Relaxed structures: β-Ga2O3/β-Al0.75In0.25GaO3 on β-Al0.5In0.5GaO3(010)

Each layer is strained to the substrate's lattice, and an alloy is one ordered cell. In a superlattice, the layers' middles were held while the interfaces relaxed.

A superlattice of the two layers (Al10Ga42In4O84), relaxed in r2SCAN:
140
Lattice="5.867 0 0 -2.7913 12.1905 0 0 0 21.0019" pbc="T T T"
Ga 4.383 1.022 0.03
O 2.992 6.312 0.031
Ga 0.041 8.071 0.01
O 0.258 10.091 0.05
Ga -1.366 11.062 0.022
O 0.164 1.872 0.061
O 2.752 1.975 0.061
O 2.858 10.199 0.075
Al 1.348 1.826 1.53
O 1.508 3.856 1.489
O 4.45 4.08 1.471
Ga 0.095 5.081 1.505
Ga 3.069 7.38 1.518
Al 1.63 10.257 1.531
O -1.313 12.131 1.514
O 1.526 12.122 1.51
O -1.122 8.14 1.565
O 1.442 8.315 1.557
Ga 4.373 1.003 3.005
O 0.173 1.823 3.01
O 2.727 1.951 3.013
In 3.034 4.168 2.986
O 0.203 6.187 2.984
O 3.005 6.316 3.011
Al 0.086 8.107 3.013
O 0.261 10.068 3.005
O 2.83 10.204 3.011
Ga -1.375 11.039 2.997
Al 1.334 1.8 4.49
O 1.492 3.863 4.49
O 4.462 4.107 4.49
Ga 0.097 5.124 4.49
Ga 3.087 7.398 4.49
O -1.09 8.148 4.49
O 1.434 8.318 4.49
Al 1.633 10.252 4.49
O -1.314 12.104 4.49
O 1.521 12.112 4.49
Ga 4.37 0.994 5.987
O 0.176 1.807 5.987
O 2.728 1.949 5.987
In 3.028 4.172 5.987
O 0.207 6.203 5.987
O 3.012 6.335 5.987
Al 0.08 8.115 5.987
O 0.26 10.061 5.987
O 2.827 10.196 5.987
Ga -1.376 11.036 5.987
Al 1.347 1.815 7.461
O 1.505 3.87 7.499
O 4.455 4.114 7.505
Ga 0.103 5.116 7.485
Ga 3.086 7.392 7.483
O -1.09 8.138 7.481
O 1.43 8.31 7.481
Al 1.629 10.248 7.477
O -1.316 12.11 7.483
O 1.514 12.107 7.478
O 0.151 1.86 8.924
O 2.753 1.971 8.928
Ga 4.375 0.991 8.967
In 3.048 4.174 9.033
O 0.177 6.161 9.009
O 2.989 6.309 8.958
Al 0.073 8.09 8.974
O 0.256 10.055 8.981
O 2.818 10.215 8.965
Ga -1.377 11.032 8.973
O -1.15 8.113 10.424
O 1.442 8.297 10.433
Ga 1.355 1.861 10.459
Ga 0.069 5.076 10.511
Ga 3.05 7.31 10.488
Al 1.631 10.252 10.454
O -1.299 12.101 10.471
O 1.531 12.142 10.486
O 1.571 3.946 10.589
O 4.374 4.117 10.644
O 0.253 10.079 11.939
O 2.85 10.202 11.915
Ga 4.389 1.051 11.969
O 0.163 1.906 11.978
O 2.82 2.096 11.977
Ga 3.045 4.168 12.037
O 0.15 6.118 12.015
O 2.966 6.18 11.956
Ga 0.026 8.067 11.974
Ga -1.37 11.053 11.972
O 4.339 0.025 13.494
Ga 1.408 1.901 13.471
O 1.633 3.974 13.492
O 4.29 4.135 13.51
Ga 0.052 5.01 13.482
Ga 3.027 7.205 13.484
O -1.216 8.097 13.481
O 1.442 8.232 13.485
Ga 1.664 10.26 13.472
O -1.285 12.123 13.471
Ga 4.421 1.099 14.988
O 0.185 1.973 14.988
O 2.835 2.122 14.988
Ga 3.054 4.168 14.988
O 0.123 6.054 14.988
O 2.953 6.136 14.988
Ga 0.022 8.023 14.988
O 0.241 10.068 14.988
O 2.891 10.217 14.988
Ga -1.345 11.092 14.988
O 4.348 0.041 16.491
Ga 1.417 1.928 16.491
O 1.636 3.973 16.491
O 4.286 4.122 16.491
Ga 0.051 4.996 16.491
Ga 3.025 7.194 16.491
O -1.211 8.069 16.491
O 1.439 8.217 16.491
Ga 1.658 10.263 16.491
O -1.273 12.15 16.491
Ga 3.041 4.159 17.948
Ga 4.403 1.09 17.997
O 0.18 1.929 17.994
O 2.821 2.103 18
O 0.143 6.099 17.964
O 2.96 6.156 18.015
Ga 0.029 8.055 17.985
O 0.244 10.077 17.984
O 2.889 10.201 18.001
Ga -1.35 11.078 17.985
O 4.365 4.094 19.342
O 1.574 3.937 19.393
O 4.338 0.02 19.494
Ga 1.362 1.862 19.519
Ga 0.061 5.041 19.453
Ga 3.041 7.277 19.48
O -1.188 8.127 19.499
O 1.439 8.258 19.5
Ga 1.665 10.27 19.52
O -1.298 12.1 19.506
In 3.04 4.174 20.95
O 0.166 6.093 20.97
